Relaxed surfaces of LuNiIr (Imma)

Miller indices refer to the conventional cell with roughly a = 4.9 Å, b = 5.3 Å, c = 7.2 Å. A slab's termination, or an adsorbate's site, needn't be the most stable one. Unless it was free, the lattice is the bulk crystal's, which may come from another functional.

A (001) slab (12 Ir, 12 Lu and 12 Ni atoms), relaxed in r2SCAN:
36
Lattice="4.9389 0 0 0 10.6669 0 0 0 26.0295" pbc="T T F"
Ni 1.291 1.34 7.838
Ni 3.648 1.34 7.838
Lu 2.469 3.959 8.473
Lu 2.469 9.378 8.457
Ir 0 2.727 9.419
Ir 0 10.613 9.41
Ir 0 5.412 9.501
Ir 0 7.919 9.481
Lu 2.469 1.33 10.292
Lu 2.469 6.672 10.357
Ni 1.253 4.016 11.2
Ni 3.686 4.016 11.2
Ni 1.254 9.316 11.176
Ni 3.685 9.316 11.176
Lu 0 1.35 12.11
Lu 0 6.65 12.175
Ir 2.469 0 12.988
Ir 2.469 2.667 13.015
Ir 2.469 5.333 13.042
Ir 2.469 8 13.015
Lu 0 3.984 13.92
Lu 0 9.35 13.855
Ni 1.253 1.318 14.829
Ni 3.686 1.318 14.829
Ni 1.254 6.685 14.853
Ni 3.685 6.685 14.853
Lu 2.469 4.003 15.738
Lu 2.469 9.329 15.673
Ir 0 8.082 16.548
Ir 0 10.588 16.529
Ir 0 2.607 16.611
Ir 0 5.387 16.619
Lu 2.469 1.375 17.557
Lu 2.469 6.622 17.573
Ni 1.291 3.994 18.192
Ni 3.648 3.994 18.192

A (001) slab with N added as an adsorbate (24 Ir, 24 Lu, 1 N and 24 Ni atoms), relaxed in r2SCAN with the first 40 atoms held:
73
Lattice="9.8777 0 0 0 10.6669 0 0 0 26.0295" pbc="T T F"
Ni 1.291 1.34 6.588
Ni 3.648 1.34 6.588
Ni 6.23 1.34 6.588
Ni 8.587 1.34 6.588
Lu 2.469 3.959 7.223
Lu 7.408 3.959 7.223
Lu 2.469 9.378 7.207
Lu 7.408 9.378 7.207
Ir 0 2.727 8.169
Ir 4.939 2.727 8.169
Ir 0 7.919 8.231
Ir 4.939 7.919 8.231
Ir 0 10.613 8.16
Ir 4.939 10.613 8.16
Ir 0 5.412 8.251
Ir 4.939 5.412 8.251
Lu 2.469 1.33 9.042
Lu 7.408 1.33 9.042
Lu 2.469 6.672 9.107
Lu 7.408 6.672 9.107
Ni 1.254 9.316 9.926
Ni 3.685 9.316 9.926
Ni 6.193 9.316 9.926
Ni 8.624 9.316 9.926
Ni 1.253 4.016 9.95
Ni 3.686 4.016 9.95
Ni 6.192 4.016 9.95
Ni 8.625 4.016 9.95
Lu 0 1.35 10.86
Lu 4.939 1.35 10.86
Lu 0 6.65 10.925
Lu 4.939 6.65 10.925
Ir 2.469 0 11.738
Ir 7.408 0 11.738
Ir 2.469 2.667 11.765
Ir 7.408 2.667 11.765
Ir 2.469 5.333 11.792
Ir 7.408 5.333 11.792
Ir 2.469 8 11.765
Ir 7.408 8 11.765
Lu 0.001 9.349 12.602
Lu 4.938 9.349 12.602
Lu 0.008 3.981 12.672
Lu 4.931 3.981 12.672
Ni 1.253 1.323 13.567
Ni 3.686 1.323 13.567
Ni 6.191 1.303 13.581
Ni 8.625 1.303 13.581
Ni 1.247 6.69 13.602
Ni 3.691 6.69 13.602
Ni 6.191 6.671 13.593
Ni 8.626 6.671 13.593
Lu 2.469 9.323 14.42
Lu 7.408 9.299 14.424
Lu 7.408 3.988 14.467
Lu 2.469 4.075 14.509
Ir 4.946 8.063 15.303
Ir 9.871 8.063 15.303
Ir 0.018 10.581 15.276
Ir 4.921 10.581 15.276
Ir 0.019 2.608 15.358
Ir 4.92 2.608 15.358
Ir 4.968 5.378 15.352
Ir 9.849 5.378 15.352
Lu 2.469 1.411 16.274
Lu 7.408 1.352 16.289
Lu 7.408 6.598 16.328
Lu 2.469 6.712 16.483
Ni 6.252 3.968 16.928
Ni 8.564 3.968 16.928
Ni 1.161 4.075 17.044
Ni 3.778 4.075 17.044
N 2.469 4.96 17.759

A (001) slab with N added as an adsorbate (24 Ir, 24 Lu, 1 N and 24 Ni atoms), relaxed in r2SCAN with the first 40 atoms held:
73
Lattice="9.8777 0 0 0 10.6669 0 0 0 26.0295" pbc="T T F"
Ni 1.291 1.34 6.588
Ni 3.648 1.34 6.588
Ni 6.23 1.34 6.588
Ni 8.587 1.34 6.588
Lu 2.469 3.959 7.223
Lu 7.408 3.959 7.223
Lu 2.469 9.378 7.207
Lu 7.408 9.378 7.207
Ir 0 2.727 8.169
Ir 4.939 2.727 8.169
Ir 0 7.919 8.231
Ir 4.939 7.919 8.231
Ir 0 10.613 8.16
Ir 4.939 10.613 8.16
Ir 0 5.412 8.251
Ir 4.939 5.412 8.251
Lu 2.469 1.33 9.042
Lu 7.408 1.33 9.042
Lu 2.469 6.672 9.107
Lu 7.408 6.672 9.107
Ni 1.254 9.316 9.926
Ni 3.685 9.316 9.926
Ni 6.193 9.316 9.926
Ni 8.624 9.316 9.926
Ni 1.253 4.016 9.95
Ni 3.686 4.016 9.95
Ni 6.192 4.016 9.95
Ni 8.625 4.016 9.95
Lu 0 1.35 10.86
Lu 4.939 1.35 10.86
Lu 0 6.65 10.925
Lu 4.939 6.65 10.925
Ir 2.469 0 11.738
Ir 7.408 0 11.738
Ir 2.469 2.667 11.765
Ir 7.408 2.667 11.765
Ir 2.469 5.333 11.792
Ir 7.408 5.333 11.792
Ir 2.469 8 11.765
Ir 7.408 8 11.765
Lu 4.984 9.346 12.588
Lu 0.019 9.352 12.635
Lu 0 4 12.672
Lu 4.924 3.98 12.667
Ni 6.164 1.322 13.55
Ni 8.593 1.345 13.534
Ni 1.208 1.322 13.565
Ni 3.662 1.29 13.597
Ni 1.254 6.684 13.605
Ni 3.703 6.666 13.597
Ni 6.198 6.663 13.593
Ni 8.633 6.709 13.633
Lu 2.584 9.259 14.41
Lu 2.455 3.94 14.51
Lu 7.393 4.008 14.475
Lu 7.467 9.318 14.452
Ir 9.764 0.058 15.337
Ir 9.839 2.651 15.332
Ir 5.003 8.047 15.302
Ir 4.982 10.567 15.263
Ir 4.918 2.568 15.376
Ir 4.943 5.344 15.366
Ir 0.016 5.426 15.393
Ir 0.16 8.061 15.394
N 1.242 9.621 16.159
Lu 2.416 1.163 16.295
Lu 7.353 1.398 16.317
Lu 7.419 6.595 16.322
Lu 2.587 6.583 16.351
Ni 3.634 3.938 16.945
Ni 1.277 3.965 16.935
Ni 6.22 3.98 16.949
Ni 8.577 4.023 16.936

A (001) slab with O added as an adsorbate (24 Ir, 24 Lu, 24 Ni and 1 O atoms), relaxed in r2SCAN with the first 40 atoms held:
73
Lattice="9.8777 0 0 0 10.6669 0 0 0 26.0295" pbc="T T F"
Ni 1.291 1.34 6.588
Ni 3.648 1.34 6.588
Ni 6.23 1.34 6.588
Ni 8.587 1.34 6.588
Lu 2.469 3.959 7.223
Lu 7.408 3.959 7.223
Lu 2.469 9.378 7.207
Lu 7.408 9.378 7.207
Ir 0 2.727 8.169
Ir 4.939 2.727 8.169
Ir 0 7.919 8.231
Ir 4.939 7.919 8.231
Ir 0 10.613 8.16
Ir 4.939 10.613 8.16
Ir 0 5.412 8.251
Ir 4.939 5.412 8.251
Lu 2.469 1.33 9.042
Lu 7.408 1.33 9.042
Lu 2.469 6.672 9.107
Lu 7.408 6.672 9.107
Ni 1.254 9.316 9.926
Ni 3.685 9.316 9.926
Ni 6.193 9.316 9.926
Ni 8.624 9.316 9.926
Ni 1.253 4.016 9.95
Ni 3.686 4.016 9.95
Ni 6.192 4.016 9.95
Ni 8.625 4.016 9.95
Lu 0 1.35 10.86
Lu 4.939 1.35 10.86
Lu 0 6.65 10.925
Lu 4.939 6.65 10.925
Ir 2.469 0 11.738
Ir 7.408 0 11.738
Ir 2.469 2.667 11.765
Ir 7.408 2.667 11.765
Ir 2.469 5.333 11.792
Ir 7.408 5.333 11.792
Ir 2.469 8 11.765
Ir 7.408 8 11.765
Lu 0.003 9.348 12.604
Lu 4.936 9.348 12.604
Lu 0.005 3.973 12.674
Lu 4.934 3.973 12.674
Ni 1.25 1.323 13.574
Ni 3.689 1.323 13.574
Ni 6.19 1.306 13.577
Ni 8.626 1.306 13.577
Ni 1.25 6.691 13.602
Ni 3.689 6.691 13.601
Ni 6.191 6.686 13.595
Ni 8.625 6.686 13.595
Lu 2.469 9.318 14.429
Lu 7.408 9.32 14.425
Lu 2.469 4.049 14.501
Lu 7.408 3.991 14.476
Ir 4.969 5.378 15.338
Ir 9.848 5.378 15.338
Ir 4.944 8.075 15.3
Ir 9.873 8.075 15.3
Ir 0.006 10.593 15.283
Ir 4.932 10.593 15.283
Ir 0.031 2.611 15.379
Ir 4.908 2.61 15.379
Lu 2.469 1.408 16.284
Lu 7.408 1.37 16.302
Lu 7.408 6.614 16.32
Lu 2.47 6.67 16.491
Ni 6.244 3.995 16.93
Ni 8.573 3.995 16.93
Ni 1.227 4.071 17.005
Ni 3.712 4.07 17.005
O 2.469 5.134 17.883

A (001) slab with O added as an adsorbate (24 Ir, 24 Lu, 24 Ni and 1 O atoms), relaxed in r2SCAN with the first 40 atoms held:
73
Lattice="9.8777 0 0 0 10.6669 0 0 0 26.0295" pbc="T T F"
Ni 1.291 1.34 6.588
Ni 3.648 1.34 6.588
Ni 6.23 1.34 6.588
Ni 8.587 1.34 6.588
Lu 2.469 3.959 7.223
Lu 7.408 3.959 7.223
Lu 2.469 9.378 7.207
Lu 7.408 9.378 7.207
Ir 0 2.727 8.169
Ir 4.939 2.727 8.169
Ir 0 7.919 8.231
Ir 4.939 7.919 8.231
Ir 0 10.613 8.16
Ir 4.939 10.613 8.16
Ir 0 5.412 8.251
Ir 4.939 5.412 8.251
Lu 2.469 1.33 9.042
Lu 7.408 1.33 9.042
Lu 2.469 6.672 9.107
Lu 7.408 6.672 9.107
Ni 1.254 9.316 9.926
Ni 3.685 9.316 9.926
Ni 6.193 9.316 9.926
Ni 8.624 9.316 9.926
Ni 1.253 4.016 9.95
Ni 3.686 4.016 9.95
Ni 6.192 4.016 9.95
Ni 8.625 4.016 9.95
Lu 0 1.35 10.86
Lu 4.939 1.35 10.86
Lu 0 6.65 10.925
Lu 4.939 6.65 10.925
Ir 2.469 0 11.738
Ir 7.408 0 11.738
Ir 2.469 2.667 11.765
Ir 7.408 2.667 11.765
Ir 2.469 5.333 11.792
Ir 7.408 5.333 11.792
Ir 2.469 8 11.765
Ir 7.408 8 11.765
Lu 4.927 9.345 12.616
Lu 0.026 9.359 12.64
Lu -0.001 3.977 12.654
Lu 4.939 3.982 12.653
Ni 6.168 1.337 13.543
Ni 1.237 1.327 13.578
Ni 3.683 1.312 13.598
Ni 8.6 1.312 13.582
Ni 1.26 6.691 13.614
Ni 3.683 6.68 13.604
Ni 6.184 6.665 13.579
Ni 8.633 6.66 13.58
Lu 7.432 9.335 14.41
Lu 2.483 3.968 14.486
Lu 7.404 3.999 14.476
Lu 2.497 9.346 14.582
Ir 0.004 2.651 15.341
Ir 0.012 5.36 15.346
Ir 9.772 8.033 15.289
Ir 4.971 8.068 15.285
Ir 5.042 10.593 15.256
Ir 9.796 10.626 15.289
Ir 4.948 2.602 15.371
Ir 4.945 5.365 15.352
Lu 7.447 1.355 16.278
Lu 2.491 6.587 16.322
Lu 7.404 6.618 16.312
Lu 2.45 1.361 16.401
O 1.849 10.067 16.424
Ni 1.304 4.026 16.95
Ni 6.236 3.996 16.947
Ni 3.674 4.027 16.965
Ni 8.595 3.999 16.951
